Relaxed crystal structures

Ti6SiC4 (Cmcm), relaxed in r2SCAN:
{"group": "Cmcm", "cell": {"a": 3.11, "b": 10.304, "c": 16.178}, "sites": [["Ti", "4a", 0, 0, 0], ["Ti", "4c", 0, 0.1448, 0.25], ["Ti", "8f", 0, 0.274, 0.5781], ["Ti", "8f", 0, 0.4633, 0.1495], ["Si", "4c", 0, 0.8392, 0.25], ["C", "8f", 0, 0.091, 0.1223], ["C", "8f", 0, 0.3612, 0.0403]]}

LaB2C2 (P4/mbm), relaxed in r2SCAN:
{"group": "P4/mbm", "cell": {"a": 5.389, "c": 3.998}, "sites": [["La", "2a", 0, 0, 0], ["B", "4h", 0.362, 0.862, 0.5], ["C", "4h", 0.1609, 0.6609, 0.5]]}

Ca2YC6 (I4/mmm), relaxed in r2SCAN:
{"group": "I4/mmm", "cell": {"a": 3.764, "c": 18.975}, "sites": [["Y", "2a", 0, 0, 0], ["Ca", "4e", 0, 0, 0.3318], ["C", "4e", 0, 0, 0.1303], ["C", "4e", 0, 0, 0.1966], ["C", "4e", 0, 0, 0.4662]]}

Ca2YC6 (I4/mmm), relaxed in PBEsol:
{"group": "I4/mmm", "cell": {"a": 3.716, "c": 18.837}, "sites": [["Y", "2a", 0, 0, 0], ["Ca", "4e", 0, 0, 0.3317], ["C", "4e", 0, 0, 0.13], ["C", "4e", 0, 0, 0.1972], ["C", "4e", 0, 0, 0.4658]]}

SrLaC4 (I41/amd), relaxed in r2SCAN:
{"group": "I4_1/amd", "origin": 2, "cell": {"a": 5.651, "c": 13.349}, "sites": [["La", "4a", 0, 0.75, 0.125], ["Sr", "4b", 0, 0.25, 0.375], ["C", "8e", 0, 0.25, 0.0746], ["C", "8e", 0, 0.25, 0.1698]]}

Sr2La3C10 (I4/mmm), relaxed in r2SCAN:
{"group": "I4/mmm", "cell": {"a": 3.986, "c": 33.305}, "sites": [["La", "2a", 0, 0, 0], ["La", "4e", 0, 0, 0.2007], ["Sr", "4e", 0, 0, 0.3994], ["C", "4e", 0, 0, 0.081], ["C", "4e", 0, 0, 0.1189], ["C", "4e", 0, 0, 0.2791], ["C", "4e", 0, 0, 0.3177], ["C", "4e", 0, 0, 0.4808]]}
